Relaxed structures: Fm-3m TiN(100) on P-43m Cu3TaTe4(100)

8 cells of TiN(100) on 2 of Cu3TaTe4(100), with [011] along [001]; the film is strained by −1.3% and −1.3% in the plane and +0.7% along its normal. The learned potential PET-MAD placed the film on the substrate, for up to three pairs of terminations. DFT then relaxed up to 6 Å on each side of the interface, with the rest of the substrate held and the rest of the film rigid, and the same atoms of each slab alone.

The interface (24 Cu, 48 N, 8 Ta, 32 Te and 48 Ti atoms), relaxed in r2SCAN+rVV10:
160
Lattice="0 5.9073 0 -11.8146 0 0 0 0 50.4" pbc="T T F"
Cu -2.958 2.953 7.439
Te -10.353 1.448 8.461
Te -4.544 1.391 8.51
Te -7.371 4.463 8.467
Te -1.373 4.515 8.51
Cu -11.797 2.9 10.028
Ta -8.864 2.954 10.002
Cu -5.928 3.001 10.03
Cu -8.869 5.906 10.017
Cu -2.961 5.907 10.029
Ta -2.958 2.953 10.068
Te -7.33 1.423 11.556
Te -1.429 1.41 11.569
Te -10.402 4.48 11.559
Te -4.487 4.492 11.572
Cu -8.861 2.954 12.978
Cu -2.954 2.954 12.978
Te -10.391 1.424 14.402
Te -4.484 1.424 14.402
Te -7.331 4.484 14.402
Te -1.424 4.484 14.402
Cu -8.861 0 15.932
Cu -2.954 0 15.932
Ta -8.861 2.954 15.932
Cu -5.907 2.954 15.932
Ta -2.954 2.954 15.932
Cu 0 2.954 15.932
Te -7.331 1.424 17.462
Te -1.424 1.424 17.462
Te -10.391 4.484 17.462
Te -4.484 4.484 17.462
Cu -8.861 2.954 18.886
Cu -2.954 2.954 18.886
Te -10.391 1.424 20.309
Te -4.484 1.424 20.309
Te -7.331 4.484 20.309
Te -1.424 4.484 20.309
Cu -8.861 0 21.839
Cu -2.954 0 21.839
Ta -8.861 2.954 21.839
Cu -5.907 2.954 21.839
Ta -2.954 2.954 21.839
Cu 0 2.954 21.839
Te -7.331 1.424 23.369
Te -1.424 1.424 23.369
Te -10.391 4.484 23.369
Te -4.484 4.484 23.369
Cu -8.861 2.954 24.793
Cu -2.954 2.954 24.793
Te -10.407 1.42 26.183
Te -4.476 1.421 26.218
Te -7.316 4.489 26.183
Te -1.432 4.487 26.218
Cu -8.861 0.001 27.689
Cu -0.018 2.931 27.729
Ta -8.862 2.955 27.698
Cu -5.89 2.978 27.73
Cu -2.954 0.001 27.768
Ta -2.954 2.955 27.76
Te -7.273 1.367 29.202
Te -10.451 4.544 29.2
Te -1.432 1.433 29.286
Te -4.476 4.477 29.286
Cu -8.861 2.958 30.368
N -8.862 0.007 32.275
N -5.9 0.007 32.267
N -2.955 0.007 32.27
N -0.009 0.008 32.267
N -8.862 2.961 32.269
N -5.903 2.962 32.273
N -2.955 2.961 32.286
N -0.006 2.96 32.273
Ti -10.372 1.454 32.411
Ti -7.363 1.467 32.366
Ti -4.428 1.486 32.404
Ti -1.484 1.486 32.352
Ti -4.425 4.436 32.352
Ti -1.482 4.436 32.404
Ti -10.361 4.455 32.366
Ti -7.352 4.468 32.411
Ti -8.862 0.007 34.427
Ti -5.904 0.013 34.431
Ti -2.955 0.007 34.428
Ti -0.005 0.002 34.431
N -10.342 1.483 34.391
N -7.383 1.485 34.389
N -4.428 1.485 34.391
N -1.479 1.484 34.39
Ti -8.862 2.961 34.417
Ti -5.904 2.96 34.428
Ti -2.955 2.961 34.427
Ti -0.006 2.962 34.428
N -10.341 4.438 34.389
N -7.381 4.439 34.391
N -4.43 4.439 34.39
N -1.481 4.437 34.391
Ti -10.337 1.485 36.493
Ti -7.384 1.484 36.494
Ti -4.431 1.485 36.494
Ti -1.48 1.485 36.498
N -8.862 2.961 36.541
Ti -10.339 4.439 36.494
Ti -7.387 4.437 36.493
Ti -4.429 4.438 36.498
Ti -1.478 4.437 36.494
N -8.862 0.008 36.552
N -5.908 0.006 36.554
N -2.955 0.008 36.552
N -0.001 0.009 36.554
N -5.908 2.963 36.552
N -2.954 2.961 36.552
N -0.001 2.96 36.552
N -10.337 1.484 38.634
N -7.384 1.484 38.634
N -4.43 1.484 38.634
N -1.476 1.484 38.634
N -10.337 4.438 38.634
N -7.384 4.438 38.634
N -4.43 4.438 38.634
N -1.476 4.438 38.634
Ti -8.862 0.009 38.667
Ti -5.908 0.009 38.667
Ti -2.954 0.009 38.667
Ti -0.001 0.009 38.667
Ti -8.862 2.962 38.667
Ti -5.908 2.962 38.667
Ti -2.954 2.962 38.667
Ti -0.001 2.962 38.667
N -8.862 0.007 40.774
N -5.908 0.007 40.774
N -2.954 0.007 40.774
N -0.001 0.007 40.774
Ti -10.34 1.483 40.752
Ti -7.387 1.483 40.752
Ti -4.433 1.483 40.752
Ti -1.48 1.483 40.752
N -8.862 2.96 40.774
N -5.908 2.96 40.774
N -2.954 2.96 40.774
N -0.001 2.96 40.774
Ti -10.34 4.437 40.752
Ti -7.387 4.437 40.752
Ti -4.433 4.437 40.752
Ti -1.48 4.437 40.752
Ti -8.861 0.006 42.768
Ti -5.908 0.006 42.768
Ti -2.954 0.006 42.768
Ti 0 0.006 42.768
Ti -8.861 2.96 42.768
Ti -5.908 2.96 42.768
Ti -2.954 2.96 42.768
Ti 0 2.96 42.768
N -10.338 1.485 42.966
N -7.384 1.485 42.966
N -4.43 1.485 42.966
N -1.477 1.485 42.966
N -10.338 4.438 42.966
N -7.384 4.438 42.966
N -4.43 4.438 42.966
N -1.477 4.438 42.966

The strained slab of Fm-3m TiN(100) alone (48 N and 48 Ti atoms), relaxed in r2SCAN+rVV10:
96
Lattice="0 5.9073 0 -11.8146 0 0 0 0 24" pbc="T T F"
N -8.861 0.012 6.642
N -5.907 0.012 6.642
N -2.953 0.012 6.642
N 0 0.012 6.642
N -8.861 2.966 6.642
N -5.907 2.966 6.642
N -2.953 2.966 6.642
N 0 2.966 6.642
Ti -10.338 1.489 6.824
Ti -7.384 1.489 6.824
Ti -4.43 1.489 6.824
Ti -1.476 1.489 6.824
Ti -10.337 4.442 6.824
Ti -7.384 4.442 6.824
Ti -4.43 4.442 6.824
Ti -1.476 4.442 6.824
Ti -8.861 0.012 8.846
Ti -5.907 0.012 8.846
Ti -2.953 0.012 8.846
Ti 0 0.012 8.846
N -10.337 1.489 8.806
N -7.384 1.489 8.805
N -4.43 1.489 8.806
N -1.476 1.489 8.805
Ti -8.861 2.966 8.846
Ti -5.907 2.966 8.846
Ti -2.953 2.966 8.846
Ti 0 2.966 8.846
N -10.337 4.443 8.806
N -7.384 4.443 8.806
N -4.43 4.443 8.806
N -1.476 4.443 8.806
Ti -10.337 1.489 10.902
Ti -7.383 1.489 10.902
Ti -4.429 1.489 10.902
Ti -1.476 1.489 10.902
Ti -10.337 4.443 10.902
Ti -7.383 4.443 10.902
Ti -4.429 4.443 10.902
Ti -1.476 4.443 10.902
N -8.86 0.012 10.967
N -5.906 0.012 10.967
N -2.953 0.013 10.967
N 0.001 0.012 10.967
N -8.86 2.966 10.967
N -5.906 2.966 10.967
N -2.953 2.966 10.967
N 0.001 2.966 10.967
N -10.336 1.489 13.049
N -7.383 1.489 13.049
N -4.429 1.489 13.049
N -1.475 1.489 13.049
N -10.336 4.442 13.049
N -7.383 4.442 13.049
N -4.429 4.442 13.049
N -1.475 4.442 13.049
Ti -8.861 0.013 13.081
Ti -5.907 0.013 13.081
Ti -2.953 0.013 13.081
Ti 0 0.013 13.081
Ti -8.861 2.967 13.081
Ti -5.907 2.967 13.081
Ti -2.953 2.967 13.081
Ti 0 2.967 13.081
N -8.861 0.011 15.188
N -5.907 0.011 15.188
N -2.953 0.011 15.188
N 0 0.011 15.188
Ti -10.339 1.488 15.166
Ti -7.386 1.488 15.166
Ti -4.432 1.488 15.166
Ti -1.478 1.488 15.166
N -8.861 2.965 15.188
N -5.907 2.965 15.188
N -2.953 2.965 15.188
N 0 2.965 15.188
Ti -10.339 4.441 15.166
Ti -7.386 4.441 15.166
Ti -4.432 4.441 15.166
Ti -1.478 4.441 15.166
Ti -8.861 0.011 17.183
Ti -5.907 0.011 17.183
Ti -2.953 0.011 17.183
Ti 0.001 0.011 17.183
Ti -8.861 2.964 17.183
Ti -5.907 2.964 17.183
Ti -2.953 2.964 17.183
Ti 0.001 2.964 17.183
N -10.337 1.489 17.38
N -7.383 1.489 17.38
N -4.429 1.489 17.38
N -1.476 1.489 17.38
N -10.337 4.443 17.38
N -7.383 4.443 17.38
N -4.429 4.443 17.38
N -1.476 4.443 17.38
